Relaxed structures from a DFT study of Bi at the Σ3 (112)[1-10] symmetric tilt grain boundary in fcc Cu

They can include metastable forms and reference structures, such as a clean host or a free molecule. Learned potentials proposed many of the starting structures, and made any amorphous part.

A slab (BiCu231), relaxed in r2SCAN with the first 20 atoms held:
232
Lattice="5.0567 6.1932 0 -5.0567 6.1932 0 0 0 54.39" pbc="T T F"
Cu -2.526 3.67 26.237
Cu 0.003 3.67 26.237
Cu 2.531 3.67 26.237
Cu 0.003 9.863 26.237
Cu -3.79 5.796 26.675
Cu -1.262 5.796 26.675
Cu 1.267 5.796 26.675
Cu 3.795 5.796 26.675
Cu -1.262 1.969 27.656
Cu 1.267 1.969 27.656
Cu -1.262 8.162 27.656
Cu 1.267 8.162 27.656
Cu 0.003 0.103 28.703
Cu -1.262 4.193 28.675
Cu 1.267 4.193 28.675
Cu -2.526 6.297 28.703
Cu 0.003 6.297 28.703
Cu 2.531 6.297 28.703
Cu -1.262 10.386 28.675
Cu 1.267 10.386 28.675
Bi -1.284 7.703 5.87
Cu -1.277 3.73 6.466
Cu 1.293 3.753 6.458
Cu 1.209 9.946 6.459
Cu -1.276 10.164 6.473
Cu -2.559 5.74 7.106
Cu 0.004 5.742 7.104
Cu 2.493 5.869 7.138
Cu 0.008 12.061 7.141
Cu 1.341 1.658 7.747
Cu 1.161 7.851 7.75
Cu -1.278 1.67 7.78
Cu -2.559 3.694 8.548
Cu 0.004 3.695 8.547
Cu 2.528 3.718 8.569
Cu -0.026 9.91 8.57
Cu -3.789 5.799 9.283
Cu -1.277 5.797 9.277
Cu 1.235 5.798 9.283
Cu 3.78 5.799 9.276
Cu 0.007 1.655 9.968
Cu 2.497 7.848 9.969
Cu -2.526 7.856 9.978
Cu -0.026 7.856 9.978
Cu -1.276 3.719 10.715
Cu 1.258 3.719 10.726
Cu -1.276 9.918 10.73
Cu 1.248 9.912 10.727
Cu -2.541 5.794 11.452
Cu -0.009 5.794 11.451
Cu 2.521 5.791 11.46
Cu -0.014 11.984 11.461
Cu -1.274 1.663 12.161
Cu 1.252 1.662 12.186
Cu -1.274 7.854 12.173
Cu 1.255 7.854 12.187
Cu -2.539 3.727 12.905
Cu -0.01 3.727 12.905
Cu 2.52 3.728 12.921
Cu -0.012 9.921 12.921
Cu -3.8 5.79 13.644
Cu -1.273 5.79 13.639
Cu 1.254 5.789 13.644
Cu 3.784 5.793 13.653
Cu -0.011 1.662 14.367
Cu -2.535 7.853 14.368
Cu -0.009 7.854 14.368
Cu 2.524 7.855 14.367
Cu -1.271 3.722 15.097
Cu 1.255 3.723 15.105
Cu -1.272 9.917 15.109
Cu 1.259 9.917 15.105
Cu -2.532 5.787 15.832
Cu -0.009 5.787 15.832
Cu 2.519 5.788 15.834
Cu -0.004 11.981 15.834
Cu -1.27 1.659 16.562
Cu 1.258 1.657 16.555
Cu -1.27 7.851 16.56
Cu 1.259 7.851 16.556
Cu -2.533 3.722 17.296
Cu -0.007 3.722 17.297
Cu 2.522 3.721 17.297
Cu -0.004 9.915 17.298
Cu -3.796 5.783 18.023
Cu -1.268 5.784 18.024
Cu 1.259 5.783 18.023
Cu 3.789 5.784 18.02
Cu -0.002 1.656 18.745
Cu -2.533 7.85 18.745
Cu -0.002 7.849 18.745
Cu 2.525 7.849 18.745
Cu -1.267 3.719 19.496
Cu 1.261 3.718 19.495
Cu -1.267 9.912 19.495
Cu 1.262 9.912 19.495
Cu -2.53 5.78 20.21
Cu -0.002 5.78 20.21
Cu 2.527 5.78 20.209
Cu -0.002 11.974 20.21
Cu -1.265 1.653 20.928
Cu 1.263 1.653 20.93
Cu -1.265 7.847 20.927
Cu 1.263 7.847 20.93
Cu -2.529 3.716 21.703
Cu -0.001 3.716 21.703
Cu 2.528 3.715 21.702
Cu 0 9.908 21.703
Cu -3.792 5.773 22.391
Cu -1.264 5.772 22.391
Cu 1.265 5.773 22.391
Cu 3.793 5.773 22.391
Cu 0.001 1.651 23.103
Cu -2.526 7.844 23.104
Cu 0 7.844 23.105
Cu 2.53 7.844 23.104
Cu -1.262 3.71 23.931
Cu 1.266 3.71 23.931
Cu -1.263 9.903 23.931
Cu 1.266 9.904 23.931
Cu -2.526 5.762 24.555
Cu 0.003 5.762 24.555
Cu 2.531 5.762 24.555
Cu 0.002 11.956 24.555
Cu -1.261 1.648 25.266
Cu 1.268 1.648 25.265
Cu -1.261 7.841 25.267
Cu 1.268 7.841 25.266
Cu 0.004 2.363 29.82
Cu -2.525 8.556 29.82
Cu 0.004 8.556 29.82
Cu 2.532 8.556 29.82
Cu -3.789 6.604 30.742
Cu -1.26 6.604 30.742
Cu 1.268 6.604 30.742
Cu 3.797 6.604 30.742
Cu -2.523 4.52 31.044
Cu 0.005 4.52 31.043
Cu 2.534 4.52 31.043
Cu 0.005 10.713 31.043
Cu -1.259 2.55 32.007
Cu 1.269 2.55 32.007
Cu -1.259 8.743 32.007
Cu 1.269 8.743 32.007
Cu 0.004 0.493 32.82
Cu -2.525 6.686 32.82
Cu 0.004 6.687 32.82
Cu 2.532 6.687 32.82
Cu -1.262 4.623 33.361
Cu 1.267 4.623 33.36
Cu -1.262 10.816 33.361
Cu 1.267 10.817 33.36
Cu 0.002 2.586 34.195
Cu -2.526 8.779 34.195
Cu 0.002 8.779 34.195
Cu 2.531 8.779 34.195
Cu -3.791 6.707 34.951
Cu -1.262 6.707 34.951
Cu 1.266 6.707 34.951
Cu 3.794 6.707 34.951
Cu -2.528 4.646 35.605
Cu 0 4.646 35.605
Cu 2.528 4.646 35.605
Cu 0 10.839 35.605
Cu -1.264 2.591 36.381
Cu 1.264 2.591 36.381
Cu -1.264 8.784 36.381
Cu 1.264 8.784 36.381
Cu -0.002 0.523 37.118
Cu -2.53 6.716 37.118
Cu -0.002 6.716 37.118
Cu 2.527 6.716 37.118
Cu -3.795 4.655 37.818
Cu -1.267 4.655 37.818
Cu 1.261 4.655 37.818
Cu 3.79 4.655 37.818
Cu -0.003 2.594 38.567
Cu -2.531 8.787 38.567
Cu -0.003 8.787 38.567
Cu 2.526 8.787 38.567
Cu -3.796 6.722 39.3
Cu -1.268 6.722 39.3
Cu 1.261 6.722 39.3
Cu 3.789 6.722 39.3
Cu -2.533 4.66 40.018
Cu -0.005 4.66 40.018
Cu 2.524 4.66 40.018
Cu -0.005 10.853 40.018
Cu -1.27 2.599 40.754
Cu 1.258 2.599 40.753
Cu -1.27 8.792 40.753
Cu 1.258 8.792 40.753
Cu -0.007 0.533 41.485
Cu -2.535 6.726 41.485
Cu -0.007 6.726 41.485
Cu 2.522 6.726 41.485
Cu -3.799 4.664 42.215
Cu -1.271 4.664 42.215
Cu 1.258 4.664 42.215
Cu 3.786 4.664 42.215
Cu -0.007 2.601 42.943
Cu -2.535 8.795 42.943
Cu -0.007 8.795 42.943
Cu 2.521 8.795 42.943
Cu -3.801 6.73 43.673
Cu -1.272 6.73 43.673
Cu 1.256 6.73 43.673
Cu 3.784 6.73 43.673
Cu -2.538 4.661 44.41
Cu -0.009 4.661 44.41
Cu 2.519 4.661 44.41
Cu -0.009 10.854 44.41
Cu -1.274 2.605 45.129
Cu 1.254 2.605 45.129
Cu -1.274 8.798 45.129
Cu 1.254 8.798 45.129
Cu -0.01 0.505 45.842
Cu -2.539 6.698 45.842
Cu -0.01 6.698 45.842
Cu 2.518 6.698 45.842
Cu -1.275 4.647 46.642
Cu 1.254 4.647 46.642
Cu 3.782 4.647 46.642
Cu 1.254 10.84 46.642
Cu -0.01 2.603 47.296
Cu -2.538 8.796 47.296
Cu -0.01 8.796 47.296
Cu 2.519 8.796 47.296
Cu -3.802 6.77 47.925
Cu -1.274 6.77 47.925
Cu 1.255 6.77 47.925
Cu 3.783 6.77 47.925
